Relaxed crystal structures

MgCd2Te3 (I-4m2), relaxed in r2SCAN+rVV10:
{"group": "I-4m2", "cell": {"a": 4.601, "c": 19.382}, "sites": [["Mg", "2a", 0, 0, 0], ["Cd", "4e", 0, 0, 0.3343], ["Te", "4f", 0, 0.5, 0.081], ["Te", "2d", 0, 0.5, 0.75]]}

CdAlAsTe (R3m), relaxed in r2SCAN+rVV10:
{"group": "R3m", "cell": {"a": 4.217, "c": 21.714}, "sites": [["Cd", "3a", 0, 0, 0], ["Al", "3a", 0, 0, 0.4836], ["As", "3a", 0, 0, 0.1194], ["Te", "3a", 0, 0, 0.6052]]}
